Relaxed crystal structures

Ag6GeO4(SO4) (I41/amd), relaxed in r2SCAN:
{"group": "I4_1/amd", "origin": 2, "cell": {"a": 6.981, "c": 18.301}, "sites": [["Ag", "8e", 0, 0.25, 0.1077], ["Ag", "16f", 0.2098, 0, 0], ["Ge", "4a", 0, 0.75, 0.125], ["S", "4b", 0, 0.25, 0.375], ["O", "16h", 0, 0.0412, 0.8209], ["O", "16h", 0, 0.0758, 0.4217]]}
